Relaxed surfaces of CsAs2Ru8Al8Ti6Os8 (P4/mmm)

Miller indices refer to the conventional cell with roughly a = 4.3 Å, c = 28.3 Å. A slab's termination, or an adsorbate's site, needn't be the most stable one. Unless it was free, the lattice is the bulk crystal's, which may come from another functional.

A (203) slab (40 Al, 10 As, 5 Cs, 40 Os, 40 Ru and 30 Ti atoms), relaxed in r2SCAN with the first 88 atoms held:
165
Lattice="4.2843 0 0 0 57.7378 0 0 0 30.5418" pbc="T T F"
Os 0 7.799 12.705
Os 2.142 17.255 12.667
Os 2.142 36.668 12.705
Os 0 46.124 12.667
Cs 0 55.83 12.686
Ti 2.142 9.256 13.038
Ti 0 18.766 13.012
Al 0 38.159 13.046
Al 2.142 47.607 13.006
As 2.142 29.242 13.207
Ru 2.142 20.214 13.343
Ru 0 49.083 13.343
Os 0 10.794 13.389
Os 2.142 39.663 13.389
Ru 2.142 1.493 13.463
Ru 0 30.362 13.463
Al 2.142 50.404 13.645
Ti 2.142 12.289 13.731
Al 0 21.721 13.687
Ti 0 41.158 13.731
Al 0 2.856 13.774
Al 2.142 31.911 13.817
Ru 2.142 23.084 13.998
Ru 0 51.953 13.998
Ru 2.142 4.363 14.118
Os 0 13.783 14.072
Ru 0 33.232 14.118
Os 2.142 42.652 14.072
As 2.142 53.073 14.254
Ti 0 5.811 14.449
Ti 2.142 15.321 14.423
Al 0 44.156 14.415
Al 2.142 34.708 14.455
Os 2.142 7.322 14.794
Os 0 16.778 14.756
Cs 0 26.485 14.775
Os 0 36.191 14.794
Os 2.142 45.647 14.756
Al 0 8.813 15.134
Al 2.142 18.261 15.094
Ti 2.142 37.648 15.127
Ti 0 47.158 15.101
As 2.142 57.634 15.296
Ru 0 19.737 15.431
Ru 2.142 48.606 15.431
Os 2.142 10.317 15.478
Os 0 39.186 15.478
Ru 0 1.017 15.551
Ru 2.142 29.886 15.551
Al 2.142 21.058 15.733
Ti 0 11.812 15.819
Ti 2.142 40.681 15.819
Al 0 50.113 15.776
Al 2.142 2.566 15.905
Al 0 31.248 15.862
Ru 0 22.607 16.087
Ru 2.142 51.476 16.087
Ru 0 3.886 16.207
Os 2.142 13.307 16.16
Ru 2.142 32.755 16.207
Os 0 42.176 16.16
As 2.142 23.727 16.342
Al 2.142 5.362 16.544
Al 0 14.81 16.504
Ti 0 34.203 16.537
Ti 2.142 43.713 16.511
Os 2.142 16.302 16.844
Os 0 45.171 16.844
Os 0 6.845 16.882
Os 2.142 35.714 16.882
Cs 0 54.877 16.863
Ti 2.142 8.302 17.215
Ti 0 17.813 17.189
Al 0 37.205 17.223
Al 2.142 46.653 17.183
As 2.142 28.289 17.384
Ru 2.142 19.261 17.52
Ru 0 48.13 17.52
Ru 2.142 0.54 17.64
Os 0 9.84 17.566
Ru 0 29.409 17.64
Os 2.142 38.709 17.566
Al 2.142 49.45 17.821
Ti 2.142 11.335 17.907
Al 0 20.768 17.864
Ti 0 40.204 17.907
Al 0 1.902 17.951
Al 2.142 30.958 17.993
Al 2.142 7.353 8.311
Os 0 8.778 8.614
Ti 2.142 10.256 8.948
As 2.142 30.57 8.959
Os 0 11.812 9.275
Ru 2.142 2.709 9.473
Ti 2.142 13.299 9.508
Ru 0 31.547 9.472
Al 2.142 33.047 9.595
Al 0 3.926 9.652
Ru 2.142 5.332 9.929
Os 0 14.741 9.922
Ru 0 34.3 9.98
Ti 0 6.834 10.251
Ti 2.142 16.304 10.299
Al 2.142 35.713 10.252
Cs 0 27.596 10.429
Os 2.142 8.337 10.66
Os 0 17.78 10.66
Os 0 37.074 10.683
Al 2.142 19.213 10.896
Al 0 9.789 10.988
Ti 2.142 38.577 10.985
As 2.142 0.92 11.101
Ru 0 20.615 11.237
Os 2.142 11.316 11.293
Ru 0 2.017 11.37
Ru 2.142 30.884 11.38
Os 0 40.149 11.366
Al 2.142 21.938 11.475
Ti 0 12.8 11.615
Ti 2.142 41.639 11.612
Al 2.142 3.538 11.801
Al 0 32.246 11.79
Os 2.142 14.276 11.962
Ru 0 23.399 11.962
As 2.142 24.485 11.969
Ru 2.142 33.737 12.047
Os 0 43.084 12.03
Ru 0 4.894 12.057
Al 0 15.78 12.343
Al 2.142 6.326 12.367
Ti 0 35.162 12.372
Ti 2.142 44.662 12.374
Ru 2.142 22.132 18.187
Ru 0 32.157 18.178
Os 2.142 41.781 18.191
Ru 0 50.97 18.155
Ru 2.142 3.407 18.262
Os 0 12.784 18.26
Ti 0 4.907 18.542
As 2.142 52.086 18.459
Ti 2.142 14.332 18.586
Al 0 43.173 18.638
Os 2.142 6.455 18.941
Os 0 15.781 18.925
Os 2.142 44.604 18.858
Cs 0 25.446 19.095
Al 2.142 17.253 19.243
Ti 0 46.153 19.19
Al 0 7.849 19.362
Ru 2.142 47.622 19.55
Os 2.142 9.299 19.576
Ru 0 18.69 19.584
Al 2.142 20.045 19.854
Al 0 49.071 19.899
Ti 0 10.819 20.028
Ru 2.142 50.353 20.099
Os 2.142 12.401 20.299
Ru 0 21.557 20.267
As 2.142 22.673 20.563
Al 0 13.781 20.736
Os 2.142 15.203 20.945
Ti 0 16.729 21.271
Ru 2.142 18.198 21.602
Al 0 19.635 21.974
Ru 2.142 20.892 22.163

A (113) slab (32 Al, 8 As, 4 Cs, 32 Os, 32 Ru and 24 Ti atoms), relaxed in r2SCAN with the first 54 atoms held:
132
Lattice="6.0589 0 0 3.0295 29.5756 0 0 0 27.9115" pbc="T T F"
Os 1.515 9.605 12.043
Os 4.544 9.605 12.043
Ti 3.029 14.49 12.029
Al 6.059 14.456 12.018
Ru 4.544 19.266 11.979
Ru 7.574 19.266 11.979
Ru 1.515 0.061 12.145
Ru 4.544 0.061 12.145
Ti 3.029 4.741 12.064
Al 6.059 4.769 12.073
Cs 3.029 25.852 12.514
Ru 4.544 22.067 12.884
Ru 7.574 22.067 12.884
Ru 1.515 2.862 13.049
Ru 4.544 2.862 13.049
Ti 6.059 7.639 13
Al 3.029 7.672 13.011
Os 1.515 12.523 12.986
Os 4.544 12.523 12.986
Al 3.029 17.359 12.955
Ti 6.059 17.387 12.964
As 6.059 28.078 13.233
Al 3.029 20.089 13.837
Os 4.544 15.447 13.93
Os 7.574 15.447 13.93
Al 6.059 20.271 13.896
Al 6.059 0.926 14.016
Os 1.515 5.751 13.982
Os 4.544 5.751 13.982
Ti 3.029 10.599 13.956
Ti 6.059 10.599 13.956
Al 3.029 1.108 14.075
As 3.029 22.695 14.678
Ti 6.059 3.81 14.947
Os 1.515 8.674 14.926
Os 4.544 8.674 14.926
Al 3.029 13.526 14.901
Ti 6.059 13.559 14.912
Ru 4.544 18.335 14.862
Ru 7.574 18.335 14.862
Al 3.029 3.838 14.956
Ru 4.544 28.706 15.028
Ru 7.574 28.706 15.028
Cs 6.059 24.921 15.397
Al 6.059 16.429 15.838
Ti 3.029 16.456 15.847
Ru 4.544 21.136 15.767
Ru 7.574 21.136 15.767
Ru 1.515 1.931 15.932
Ru 4.544 1.931 15.932
Ti 3.029 6.708 15.883
Al 6.059 6.741 15.893
Os 1.515 11.592 15.868
Os 4.544 11.592 15.868
Os 1.735 7.986 8.334
Os 4.324 7.986 8.334
Ti 6.059 12.263 8.308
Al 6.059 2.65 8.499
Al 3.029 2.814 8.49
As 3.029 24.234 9.023
Os 1.688 10.432 9.13
Os 4.371 10.432 9.13
Cs 6.059 26.655 9.076
Al 3.029 5.771 9.178
Ti 6.059 5.879 9.163
Al 3.029 15.277 9.242
Ti 6.059 15.357 9.27
Ru 4.653 20.29 9.254
Ru 7.465 20.29 9.254
Ru 1.59 1.006 9.413
Ru 4.469 1.006 9.413
Os 1.491 13.416 10.014
Os 4.568 13.416 10.014
Ru 4.521 22.722 9.984
Ru 7.597 22.722 9.984
Ru 1.502 3.91 10.067
Ru 4.557 3.91 10.067
Al 6.059 18.304 10.103
Ti 3.029 18.444 10.054
Al 6.059 8.647 10.17
Ti 3.029 8.526 10.323
As 3.029 28.973 10.334
Os 4.54 16.394 10.966
Os 7.577 16.394 10.966
Os 1.487 6.691 11.077
Os 4.572 6.691 11.077
Ti 6.059 11.504 11.063
Ti 3.029 11.551 11.067
Al 3.029 21.126 11.132
Al 3.029 1.938 11.209
Al 6.059 2.073 11.157
Al 6.059 20.975 11.153
As 6.059 23.601 11.671
As 3.029 27.176 16.25
Al 3.029 19.267 16.695
Al 3.029 0.077 16.778
Al 6.059 0.221 16.756
Ti 3.029 9.691 16.835
Os 1.519 14.505 16.833
Os 4.54 14.505 16.833
Al 6.059 19.126 16.75
Ti 6.059 9.63 16.859
Os 1.511 4.813 16.955
Os 4.548 4.813 16.955
Al 6.059 12.617 17.573
As 6.059 21.8 17.58
Al 6.059 2.903 17.812
Ti 3.029 12.598 17.763
Ru 4.543 17.291 17.847
Ru 7.575 17.291 17.847
Ti 3.029 2.76 17.857
Os 1.524 7.783 17.864
Os 4.535 7.783 17.864
Ru 4.578 28.057 17.928
Ru 7.54 28.057 17.928
Ru 4.461 20.195 18.496
Ru 7.657 20.195 18.496
Ru 1.396 0.907 18.657
Ru 4.663 0.907 18.657
Al 3.029 5.905 18.702
Ti 6.059 5.888 18.668
Ti 6.059 15.433 18.688
Os 1.365 10.751 18.764
Os 4.694 10.751 18.764
Al 3.029 15.322 18.807
Cs 3.029 24.135 18.845
As 6.059 26.549 18.911
Al 3.029 18.385 19.436
Al 6.059 18.556 19.405
Ti 3.029 8.866 19.598
Os 4.756 13.221 19.557
Os 7.362 13.221 19.557
